Relaxed crystal structures

TlIF4 (Immm), relaxed in r2SCAN+rVV10:
{"group": "Immm", "cell": {"a": 5.261, "b": 7.061, "c": 11.861}, "sites": [["Tl", "4i", 0, 0, 0.2255], ["I", "2b", 0, 0.5, 0.5], ["I", "2d", 0.5, 0, 0.5], ["F", "4g", 0, 0.214, 0], ["F", "4j", 0.5, 0, 0.3277], ["F", "8l", 0, 0.2955, 0.3774]]}

CsIF6 (R-3), relaxed in r2SCAN+rVV10:
{"group": "R-3", "cell": {"a": 7.856, "c": 8.026}, "sites": [["I", "3a", 0, 0, 0], ["Cs", "3b", 0, 0, 0.5], ["F", "18f", 0.1775, 0.2232, 0.1482]]}

TlIF6 (R-3), relaxed in r2SCAN+rVV10:
{"group": "R-3", "cell": {"a": 7.597, "c": 7.714}, "sites": [["I", "3a", 0, 0, 0], ["Tl", "3b", 0, 0, 0.5], ["F", "18f", 0.1798, 0.232, 0.155]]}

CaIF (P4/nmm), relaxed in r2SCAN+rVV10:
{"group": "P4/nmm", "origin": 2, "cell": {"a": 3.989, "c": 8.999}, "sites": [["Ca", "2c", 0.25, 0.25, 0.139], ["F", "2a", 0.75, 0.25, 0], ["I", "2c", 0.25, 0.25, 0.6789]]}

TlIF6 (R-3), relaxed in r2SCAN+rVV10:
{"group": "R-3", "cell": {"a": 5.592, "c": 16.417}, "sites": [["I", "3a", 0, 0, 0], ["Tl", "3b", 0, 0, 0.5], ["F", "18f", 0.3197, 0.2459, 0.071]]}

Tl3IF2 (P-3m1), relaxed in r2SCAN:
{"group": "P-3m1", "cell": {"a": 4.286, "c": 10.234}, "sites": [["I", "1a", 0, 0, 0], ["Tl", "1b", 0, 0, 0.5], ["Tl", "2d", "1/3", "2/3", 0.2339], ["F", "2d", "2/3", "1/3", 0.3636]]}

Pb3IF5 (P-6m2), relaxed in r2SCAN:
{"group": "P-6m2", "cell": {"a": 4.226, "c": 12.242}, "sites": [["Pb", "1c", "1/3", "2/3", 0], ["Pb", "2i", "2/3", "1/3", 0.2952], ["F", "1a", 0, 0, 0], ["F", "2i", "2/3", "1/3", 0.1167], ["F", "2h", "1/3", "2/3", 0.2563], ["I", "1b", 0, 0, 0.5]]}

K3IF2 (P-3m1), relaxed in r2SCAN:
{"group": "P-3m1", "cell": {"a": 4.183, "c": 10.148}, "sites": [["I", "1a", 0, 0, 0], ["K", "1b", 0, 0, 0.5], ["K", "2d", "1/3", "2/3", 0.2344], ["F", "2d", "2/3", "1/3", 0.3689]]}

Rb3IF2 (P-3m1), relaxed in r2SCAN+rVV10:
{"group": "P-3m1", "cell": {"a": 4.332, "c": 10.588}, "sites": [["I", "1a", 0, 0, 0], ["Rb", "1b", 0, 0, 0.5], ["Rb", "2d", "1/3", "2/3", 0.2343], ["F", "2d", "2/3", "1/3", 0.3684]]}

Ba3I2F4 (I4/mmm), relaxed in r2SCAN:
{"group": "I4/mmm", "cell": {"a": 4.511, "c": 23.498}, "sites": [["Ba", "2a", 0, 0, 0], ["Ba", "4e", 0, 0, 0.3745], ["F", "8g", 0, 0.5, 0.0633], ["I", "4e", 0, 0, 0.1918]]}

KIF6 (R-3), relaxed in r2SCAN+rVV10:
{"group": "R-3", "cell": {"a": 7.44, "c": 7.441}, "sites": [["I", "3a", 0, 0, 0], ["K", "3b", 0, 0, 0.5], ["F", "18f", 0.1784, 0.235, 0.164]]}
